Relaxed structures: amorphous Hf64Si29Al7 oxide

A learned potential made each cell by melting and quenching, and DFT then relaxed it at 0 K.

A cell of the glass, with its volume free (Al2Hf22O67Si10), relaxed in r2SCAN+rVV10:
101
Lattice="10.6599 0 0 0 10.6599 0 0 0 10.6599" pbc="T T T"
Hf 6.968 8.263 0.166
O 7.121 10.426 0.247
Si 5.825 0.856 0.253
Hf 1.711 4.39 0.318
Hf 10.015 7.396 0.425
O 2.773 7.504 0.446
Hf 8.996 0.466 0.475
O 8.139 6.434 0.592
Si 4.99 5.269 0.738
Si 2.868 1.272 0.754
O 2.413 10.395 0.818
O 0.163 5.514 0.937
O 3.459 4.889 1.019
O 5.506 6.818 0.992
O 6.336 2.094 1.111
Hf 3.767 9.017 1.198
O 6.012 4.516 1.757
O 5.225 10.51 1.784
O 8.663 4.403 1.944
O 3.043 1.967 2.237
O 7.459 8.171 2.209
O 9.483 10.038 2.173
O 8.877 1.617 2.261
O 1.104 3.746 2.271
O 10.257 7.446 2.423
Hf 7.324 2.937 2.525
Hf 7.111 6.095 2.513
O 0.701 1.168 2.802
Hf 10.493 5.411 3.011
Si 1.68 2.422 3.055
O 3.326 8.699 3.058
Si 9.91 0.59 3.27
Al 5.913 0.073 3.416
Hf 8.848 8.505 3.652
O 5.746 6.778 3.766
O 6.133 1.791 3.852
O 1.531 5.981 3.942
O 8.679 6.311 3.915
O 7.025 4.244 4.13
O 7.415 10.099 4.131
O 10.459 9.831 4.275
O 9.84 4.136 4.48
O 1.756 2.74 4.643
Si 3.555 9.115 4.57
O 9.453 1.298 4.675
O 4.96 9.911 4.714
Al 8.356 4.963 5.246
O 2.359 10.032 5.158
Si 1.91 6.756 5.288
O 3.419 7.578 5.337
O 4.433 4.477 5.426
Hf 6.018 2.935 5.545
O 0.86 7.945 5.527
Si 0.837 9.57 5.509
Hf 5.28 6.344 5.562
O 8.338 8.305 5.604
Hf 9.954 2.686 5.877
O 4.166 2.051 6.126
O 8.041 3.298 6.229
Hf 2.783 3.536 6.235
O 7.071 5.785 6.21
Hf 6.88 9.885 6.154
O 1.918 5.672 6.497
O 5.981 8.07 6.528
O 9.455 5.504 6.637
O 6.628 1.236 6.667
O 0.391 10.259 6.89
O 0.856 3.409 7.11
Hf 8.176 7.172 7.285
O 4.989 10.078 7.591
O 9.57 1.837 7.734
O 5.783 3.445 7.674
O 4.754 6.091 7.713
O 10.155 7.632 7.678
O 8.175 9.585 7.732
Hf 0.285 5.454 7.936
Hf 4.516 1.295 7.995
O 2.488 1.289 8.134
O 3.397 3.823 8.22
Hf 7.681 2.478 8.323
Hf 4.963 8.191 8.328
Si 4.823 4.606 8.376
Hf 10.048 9.447 8.432
O 2.973 8.122 8.463
Hf 0.757 1.946 8.789
O 7.875 4.335 8.912
O 6.89 7.502 8.938
O 6.208 1.36 9.289
O 1.798 5.904 9.393
O 9.709 6.106 9.43
O 0.203 3.861 9.512
Si 2.113 7.497 9.649
O 10.534 0.368 9.759
O 0.718 8.329 9.838
O 5.296 4.778 9.896
O 5.098 8.977 10.228
O 8.693 2.32 10.281
O 8.948 8.967 10.35
O 4.217 1.21 10.466
Hf 8.995 4.487 10.488
O 1.851 2.31 10.63

A cell of the glass, with its volume free (Al4Hf21O66Si9), relaxed in r2SCAN+rVV10:
100
Lattice="10.6593 0 0 0 10.6593 0 0 0 10.6593" pbc="T T T"
O 1.063 4.752 0.002
Al 10.21 3.909 0.07
O 3.956 0.355 0.163
O 2.354 2.203 0.281
O 10.114 2.211 0.33
O 6.911 0.014 0.362
Hf 3.023 4.167 0.398
O 7.136 3.08 0.603
Hf 10.603 9.168 0.658
Hf 8.293 1.329 0.761
O 9.083 4.979 0.778
O 0.078 7.079 0.772
Hf 5.379 9.658 0.848
O 6.093 7.737 1.018
Si 2.74 0.912 1.142
O 1.655 10.384 1.192
Si 9.68 6.18 1.644
O 4.45 3.198 1.694
O 6.268 5.429 1.776
O 9.353 10.424 1.95
Si 6.769 6.872 2.23
O 8.409 6.989 2.325
Hf 6.308 3.569 2.386
O 2.315 4.161 2.428
O 3.932 9.139 2.4
O 7.514 1.888 2.63
O 3.068 1.195 2.715
O 0.484 8.913 2.674
O 10.443 5.521 2.926
O 6.042 10.167 2.923
Al 3.464 2.937 3.268
Hf 2.239 9.791 3.292
Si 10.074 10.133 3.44
O 6.098 7.288 3.631
O 0.714 0.465 3.828
Al 1.243 4.426 3.808
O 5.095 3.141 4.069
O 7.524 4.366 4.121
Hf 7.132 0.68 4.154
Hf 5.087 8.86 4.225
O 9.086 0.66 4.392
O 10.471 3.445 4.37
O 2.715 8.079 4.402
O 9.668 8.985 4.532
Hf 9.283 5.15 4.588
O 2.432 3.331 4.78
O 1.119 5.825 4.973
O 3.793 10.424 5.001
O 6.945 9.564 5.223
Hf 10.563 1.656 5.497
Si 2.125 7 5.486
O 6.717 1.835 5.727
Hf 6.153 3.822 5.699
O 8.68 6.743 5.702
O 3.46 6.059 5.866
Hf 8.536 8.654 6.05
O 6.216 5.834 6.233
O 0.883 0.174 6.337
O 5.006 8.18 6.324
O 9.423 4.582 6.54
Si 3.904 0.187 6.561
Si 4.819 6.578 6.646
Hf 2.701 3.759 6.829
O 4.605 3.945 6.821
O 1.56 7.816 6.769
O 3.331 1.672 6.922
O 9.143 1.345 7.047
O 0.624 2.972 7.086
O 5.446 10.64 7.133
O 7.211 3.715 7.55
Hf 7.986 5.897 7.646
O 7.3 7.804 7.637
Hf 7.044 1.328 7.701
Si 10.593 4.568 7.702
O 9.713 9.142 7.719
O 1.462 5.22 7.822
Hf 1.23 9.54 7.76
O 3.201 10.003 7.775
Al 5.901 9.001 7.894
O 4.505 6.505 8.197
O 7.435 10.074 8.382
O 9.941 6.063 8.455
Hf 10.202 1.706 8.781
O 1.331 0.742 8.917
O 5.416 1.994 8.865
O 2.901 3.363 8.898
O 9.976 3.716 8.985
Hf 3.291 1.456 9.052
Si 8.78 9.419 9.079
O 8.07 1.934 9.338
O 6.911 5.697 9.347
Hf 6.455 3.64 9.504
O 5.246 8.695 9.549
Hf 1.183 6.511 9.609
O 1.079 8.551 9.625
O 9.624 10.629 9.872
Hf 5.13 6.6 10.042
O 4.843 4.551 10.231
O 8.873 8.379 10.274
O 3.052 6.319 10.472
